Relaxed structures: Cr(110) on ZrO2(100) (polar orthorhombic hafnia structure)

The metal film is strained to fit the substrate, and the learned potential PET-MAD placed it. DFT then relaxed the substrate's upper half and the film's two nearest planes, with the rest of the film rigid.

The substrate's slab alone (48 O and 24 Zr atoms), relaxed in r2SCAN+rVV10:
72
Lattice="0 5.0843 0 -15.184 0 0 0 0 28.3778" pbc="T T F"
O -15.154 1.287 5.5
O -10.093 1.287 5.5
O -5.031 1.287 5.5
O -12.684 4.002 5.714
O -7.622 4.002 5.714
O -2.561 4.002 5.714
Zr -13.97 2.564 6.45
Zr -8.908 2.564 6.45
Zr -3.847 2.564 6.45
Zr -11.346 0.098 6.616
Zr -6.284 0.098 6.616
Zr -1.223 0.098 6.616
O -12.431 1.661 7.29
O -7.37 1.661 7.29
O -2.308 1.661 7.29
O -15.071 3.856 7.591
O -10.01 3.856 7.591
O -4.948 3.856 7.591
O -15.068 1.322 8.09
O -10.007 1.322 8.09
O -4.946 1.322 8.09
O -12.39 4.3 8.458
O -7.329 4.3 8.458
O -2.267 4.3 8.458
Zr -11.341 2.582 9.055
Zr -6.279 2.582 9.055
Zr -1.218 2.582 9.055
Zr -14.02 0.035 9.337
Zr -8.959 0.035 9.337
Zr -3.897 0.035 9.337
O -13.007 1.831 9.902
O -7.946 1.831 9.902
O -2.885 1.831 9.902
O -10.316 3.813 10.425
O -5.255 3.813 10.425
O -0.193 3.813 10.425
O -10.316 1.271 10.615
O -5.255 1.271 10.615
O -0.193 1.271 10.615
O -12.991 4.337 11.105
O -7.93 4.337 11.105
O -2.869 4.337 11.105
Zr -14.019 2.571 11.699
Zr -8.958 2.571 11.699
Zr -3.896 2.571 11.699
Zr -11.344 0.028 11.976
Zr -6.282 0.028 11.976
Zr -1.221 0.028 11.976
O -12.4 1.733 12.58
O -7.338 1.733 12.58
O -2.277 1.733 12.58
O -15.068 3.861 12.944
O -10.007 3.861 12.944
O -4.945 3.861 12.944
O -15.075 1.308 13.447
O -10.014 1.308 13.447
O -4.953 1.308 13.447
O -12.438 4.186 13.733
O -7.377 4.186 13.733
O -2.315 4.186 13.733
Zr -11.348 2.631 14.419
Zr -6.286 2.631 14.419
Zr -1.225 2.631 14.419
Zr -13.97 0.013 14.58
Zr -8.909 0.013 14.58
Zr -3.847 0.013 14.58
O -12.682 1.448 15.32
O -7.621 1.448 15.32
O -2.559 1.448 15.32
O -15.157 3.823 15.531
O -10.095 3.823 15.531
O -5.034 3.823 15.531

The strained film alone (48 Cr atoms), relaxed in r2SCAN+rVV10:
48
Lattice="0 5.0843 0 -15.184 0 0 0 0 28.3778" pbc="T T F"
Cr -12.695 0.759 17.835
Cr -5.103 0.759 17.835
Cr -7.633 1.606 17.835
Cr -0.041 1.606 17.835
Cr -10.164 2.453 17.835
Cr -2.572 2.453 17.835
Cr -12.695 3.301 17.835
Cr -5.103 3.301 17.835
Cr -7.633 4.148 17.835
Cr -0.041 4.148 17.835
Cr -10.164 4.996 17.835
Cr -2.572 4.996 17.835
Cr -8.899 0.758 19.905
Cr -1.307 0.758 19.905
Cr -11.43 1.606 19.905
Cr -3.838 1.606 19.905
Cr -13.96 2.453 19.905
Cr -6.368 2.453 19.905
Cr -8.899 3.301 19.905
Cr -1.307 3.301 19.905
Cr -11.43 4.148 19.905
Cr -3.838 4.148 19.905
Cr -13.96 4.995 19.905
Cr -6.368 4.995 19.905
Cr -12.695 0.758 21.981
Cr -5.103 0.758 21.981
Cr -7.634 1.606 21.98
Cr -0.042 1.606 21.98
Cr -10.164 2.453 21.981
Cr -2.572 2.453 21.981
Cr -12.695 3.301 21.98
Cr -5.103 3.301 21.98
Cr -7.634 4.148 21.981
Cr -0.042 4.148 21.981
Cr -10.164 4.995 21.98
Cr -2.572 4.995 21.98
Cr -8.899 0.758 24.063
Cr -1.307 0.758 24.063
Cr -11.43 1.606 24.063
Cr -3.838 1.606 24.063
Cr -13.96 2.453 24.063
Cr -6.368 2.453 24.063
Cr -8.899 3.301 24.063
Cr -1.307 3.301 24.063
Cr -11.43 4.148 24.063
Cr -3.838 4.148 24.063
Cr -13.96 4.995 24.063
Cr -6.368 4.995 24.063
